Relaxed surfaces of Sc3Se8Mg3Na3Te (Cm)

Miller indices refer to the conventional cell with roughly a = 7.0 Å, b = 12.1 Å, c = 10.8 Å, beta = 102.5°. A slab's termination, or an adsorbate's site, needn't be the most stable one. Unless it was free, the lattice is the bulk crystal's, which may come from another functional.

A (001) slab (6 Mg, 6 Na, 6 Sc, 16 Se and 2 Te atoms), relaxed in r2SCAN with the first 12 atoms held:
36
Lattice="6.9951 0 0 0.0011 12.1164 0 0 0 25.4278" pbc="T T F"
Sc 4.629 0.063 11.006
Sc 1.128 1.953 11.005
Sc 4.735 4.041 11.006
Sc 1.133 6.121 11.006
Sc 4.626 8.011 11.005
Sc 1.238 10.099 11.006
Se 3.478 2.052 12.425
Se 0.038 4.038 12.425
Se 3.479 6.026 12.439
Se 6.976 8.11 12.425
Se 3.536 10.096 12.425
Se 6.977 12.084 12.439
Na 0.11 0.424 7.904
Na 3.671 6.124 7.939
Na 3.259 10.105 7.931
Te 5.901 10.07 9.165
Te 2.279 3.975 9.267
Se 2.338 0.005 9.512
Se 2.332 8.063 9.505
Se 5.787 2.042 9.581
Se 5.856 6.076 9.573
Mg 3.516 1.976 14.994
Mg 6.99 3.97 14.966
Mg 3.497 6.093 14.983
Mg 6.954 8.127 14.99
Mg 3.536 10.165 15.027
Mg 6.983 12.093 15.023
Se 2.321 0.026 16.019
Se 5.835 1.995 16.019
Se 2.339 4.052 16.039
Se 5.83 6.036 16.046
Se 2.322 8.111 16.044
Se 5.819 10.085 16.091
Na 4.67 3.918 17.517
Na 1.17 6.077 17.491
Na 1.167 10.222 17.558

A (010) slab (6 Mg, 6 Na, 6 Sc, 16 Se and 2 Te atoms), relaxed in r2SCAN:
36
Lattice="6.9956 0 0 2.3312 10.5278 0 0 0 25.1961" pbc="T T F"
Se 7.071 5.556 7.356
Se 4.397 9.228 7.433
Se 4.782 1.335 7.519
Na 2.382 3.624 7.465
Mg 5.046 6.859 7.915
Sc 9.169 10.439 8.036
Na 5.77 3.585 9.193
Mg 8.186 6.394 9.433
Sc 5.817 10.523 9.401
Se 3.576 5.484 9.488
Te 1.171 1.737 9.65
Se 8.025 8.969 9.785
Se 4.558 9.075 11.487
Se 4.622 1.474 11.556
Se 7.029 5.472 11.557
Mg 4.681 6.506 11.614
Na 2.426 3.544 11.793
Sc 9.22 10.508 11.806
Na 5.924 3.544 13.403
Sc 5.722 10.508 13.39
Se 1.124 1.474 13.64
Se 3.531 5.472 13.64
Mg 8.178 6.506 13.583
Se 8.056 9.075 13.709
Se 4.528 8.969 15.411
Te 4.669 1.737 15.546
Se 7.074 5.484 15.709
Mg 4.688 6.394 15.763
Sc 9.315 10.523 15.795
Na 2.272 3.585 16.003
Sc 5.671 10.439 17.16
Mg 1.548 6.859 17.281
Se 1.284 1.335 17.677
Na 5.879 3.624 17.731
Se 3.573 5.556 17.84
Se 7.895 9.228 17.763

A (001) slab (3 Mg, 3 Na, 3 Sc, 8 Se and 1 Te atoms), relaxed in r2SCAN with the first 9 atoms held:
18
Lattice="6.9951 0 0 3.497 6.0582 0 0 0 23.5571" pbc="T T F"
Se 3.517 2.052 10.554
Se 6.957 4.038 10.554
Se 3.516 6.026 10.567
Mg 3.5 2.022 13.113
Mg 6.991 4.038 13.113
Mg 3.499 6.054 13.139
Se 1.168 2.021 14.165
Se 4.665 4.035 14.179
Se 8.157 6.057 14.165
Te 4.664 4.037 7.367
Se 1.167 2.019 7.671
Se 8.16 6.057 7.671
Sc 2.369 0.067 9.044
Sc 5.87 1.948 9.044
Sc 9.25 4.041 9.044
Na 2.335 0.002 15.896
Na 5.831 2.016 15.897
Na 9.323 4.037 15.896

A (13-3) slab (12 Mg, 12 Na, 12 Sc, 32 Se and 4 Te atoms), relaxed in r2SCAN with the first 36 atoms held:
72
Lattice="12.1164 0 0 -4.0403 14.0652 0 0 0 23.8795" pbc="T T F"
Sc 2.021 6.911 10.111
Se 0.032 8.807 10.111
Se 4.006 8.817 10.101
Se 8.076 8.769 10.068
Sc -1.957 6.981 10.19
Sc 5.991 6.983 10.194
Se -0.001 5.063 10.286
Se 4.038 5.063 10.287
Te 8.077 4.925 10.409
Na 5.957 2.713 10.734
Na 10.195 2.714 10.734
Na 2.019 2.828 10.864
Mg 2.017 13.027 11.015
Mg 6.06 13.031 11.019
Mg -2.024 13.05 11.001
Se -0.003 0.536 11.184
Se 4.041 0.526 11.194
Se 8.077 0.522 11.19
Sc 8.079 9.231 12.729
Se -2.053 11.136 12.719
Se 2.018 11.088 12.686
Se 6.09 11.126 12.729
Sc -0.067 9.303 12.812
Sc 4.101 9.3 12.808
Se -2.02 7.382 12.905
Se 6.057 7.382 12.904
Te 2.019 7.244 13.027
Na -0.101 5.032 13.352
Na 4.136 5.033 13.352
Na 8.076 5.147 13.482
Mg -0.001 1.281 13.632
Mg 4.041 1.285 13.637
Mg 8.074 1.304 13.619
Se 2.019 2.842 13.808
Se 10.099 2.845 13.812
Se 6.055 2.856 13.802
Te 2.02 2.77 7.377
Se 2.019 6.519 7.522
Se 6.075 2.899 7.599
Se 10.079 2.898 7.598
Se 6.088 6.572 7.552
Se 10.067 6.571 7.55
Sc 8.077 4.704 7.667
Sc -0.081 4.77 7.732
Sc 4.119 4.772 7.731
Na -0.111 0.714 8.04
Na 4.149 0.714 8.037
Na 8.076 0.86 8.095
Se -2.022 12.302 8.492
Se 2.013 12.326 8.479
Se 6.061 12.314 8.493
Mg 4.032 10.889 8.75
Mg -0.002 10.874 8.753
Mg 8.08 10.868 8.757
Sc 2.02 11.691 15.181
Sc -1.965 11.764 15.222
Sc 5.999 11.768 15.226
Se 8.076 13.445 15.361
Se 0.037 13.471 15.401
Se 3.998 13.479 15.383
Se 0.01 9.84 15.523
Se 4.026 9.842 15.525
Te 8.076 9.75 15.771
Mg 2.018 4.156 15.947
Mg 6.057 4.052 16.025
Mg 10.096 4.052 16.028
Na -1.922 7.529 15.993
Na 5.958 7.529 15.993
Na 2.018 7.654 16.165
Se -0.016 5.387 16.54
Se 4.053 5.385 16.541
Se 8.076 5.367 16.508

A (201) slab (12 Mg, 12 Na, 12 Sc, 32 Se and 4 Te atoms), relaxed in r2SCAN with the first 36 atoms held:
72
Lattice="12.1155 0 0 -6.0577 12.0338 0 0 0 25.3527" pbc="T T F"
Se 1.986 1.572 10.51
Se 10.129 1.572 10.51
Se 6.058 1.587 10.565
Sc 3.978 3.369 10.826
Sc 8.138 3.369 10.826
Sc 0 3.425 10.925
Te 6.058 5.426 11.063
Na 0 7.572 11.077
Se -2.019 5.264 11.153
Se 2.019 5.264 11.153
Na 3.939 7.656 11.227
Na 8.177 7.656 11.227
Se -2.022 9.89 11.255
Se 2.022 9.89 11.255
Se 6.058 9.88 11.266
Mg -4.042 11.376 11.765
Mg 0 11.355 11.783
Mg 4.042 11.376 11.765
Se 0 3.281 13.625
Se 4.072 3.266 13.57
Se 8.044 3.266 13.57
Sc -2.08 5.064 13.886
Sc 2.08 5.064 13.886
Sc 6.058 5.119 13.985
Te 0 7.12 14.123
Na 6.058 9.267 14.137
Se 4.039 6.959 14.213
Se 8.077 6.959 14.213
Na -2.119 9.35 14.287
Na 2.119 9.35 14.287
Se -4.035 11.585 14.315
Se 0 11.574 14.326
Se 4.035 11.585 14.315
Mg 0 1.015 14.843
Mg 4.042 1.036 14.825
Mg 8.074 1.036 14.825
Se -1.979 11.987 7.449
Se 1.979 11.987 7.449
Se 6.058 11.996 7.508
Sc 2.074 1.545 7.927
Sc 10.042 1.545 7.927
Na 6.058 6.04 7.875
Sc 6.058 1.617 7.991
Te 0 3.689 7.957
Na -2.074 6.071 7.97
Na 2.074 6.071 7.97
Se 4.049 3.54 8.151
Se 8.066 3.54 8.151
Se 0 8.1 8.222
Se -4.038 8.101 8.254
Se 4.038 8.101 8.254
Mg -2.013 9.596 8.543
Mg 2.013 9.596 8.543
Mg 6.058 9.588 8.567
Se -1.989 5.104 16.806
Se 1.989 5.104 16.806
Se 6.058 5.13 16.821
Sc 3.959 6.949 16.77
Sc 8.156 6.949 16.77
Sc 0 7.022 16.859
Na 0 10.845 17.186
Na -3.954 10.942 17.229
Na 3.954 10.942 17.229
Mg 2.013 2.691 17.299
Mg 6.058 2.707 17.268
Mg 10.102 2.691 17.299
Se -2.011 8.664 17.327
Se 2.011 8.664 17.327
Se 0 1.245 17.469
Se 4.044 1.255 17.457
Se 8.072 1.255 17.457
Te 6.058 8.722 17.584

A (13-2) slab (12 Mg, 12 Na, 12 Sc, 32 Se and 4 Te atoms), relaxed in r2SCAN with the first 36 atoms held:
72
Lattice="12.1164 0 0 2.0183 12.0341 0 0 0 25.3469" pbc="T T F"
Mg 8.077 5.739 10.518
Mg 12.119 5.741 10.523
Mg 4.035 5.765 10.51
Se 2.016 7.239 11.026
Se 6.06 7.226 11.033
Se 10.096 7.224 11.028
Na 7.976 9.461 11.06
Na 12.214 9.462 11.061
Se 2.018 11.852 11.135
Se 6.057 11.853 11.135
Na 4.037 9.545 11.212
Te 10.096 11.691 11.224
Sc 2.022 1.66 11.366
Sc 5.992 1.713 11.462
Sc 10.16 1.711 11.458
Se 8.077 3.483 11.727
Se 4.007 3.522 11.77
Se 12.149 3.511 11.777
Mg 2.018 7.433 13.578
Mg 6.06 7.436 13.583
Mg 10.093 7.459 13.57
Se 4.037 8.918 14.088
Se 8.074 8.933 14.085
Se 12.118 8.921 14.093
Na 1.918 11.155 14.12
Na 6.155 11.156 14.121
Se 6.058 1.513 14.194
Se 10.097 1.513 14.194
Te 2.019 1.351 14.284
Na 10.095 11.239 14.272
Sc 8.08 3.355 14.425
Sc 4.101 3.406 14.517
Sc 12.05 3.407 14.521
Se 2.018 5.177 14.787
Se 6.09 5.205 14.837
Se 10.064 5.217 14.83
Te 4.037 10.085 7.761
Se 4.033 5.513 7.887
Se 8.077 5.533 7.881
Se 12.121 5.517 7.89
Mg 6.056 4.081 8.044
Mg 10.094 4.087 8.049
Se 8.084 10.143 8.023
Se 12.106 10.145 8.02
Mg 2.023 4.059 8.061
Na 1.937 7.863 8.114
Na 6.136 7.865 8.118
Na 10.096 7.963 8.167
Se 2.017 1.64 8.527
Se 6.09 1.67 8.539
Se 10.066 1.674 8.538
Sc 10.095 11.786 8.489
Sc 6.136 11.859 8.577
Sc 14.055 11.859 8.577
Mg 4.034 9.232 16.778
Mg 8.077 9.206 16.803
Mg 12.123 9.215 16.802
Se 2.02 10.723 17.088
Se 6.057 10.71 17.093
Se 10.098 10.695 17.13
Se 4.029 3.237 17.198
Se 12.125 3.237 17.196
Na 6.01 0.696 17.374
Na 10.144 0.702 17.374
Te 8.077 3.086 17.384
Sc 2.021 5.16 17.36
Sc 5.998 5.231 17.42
Sc 10.154 5.231 17.415
Na 2.024 0.743 17.472
Se 3.997 6.835 17.875
Se 8.076 6.802 17.857
Se 12.159 6.824 17.897
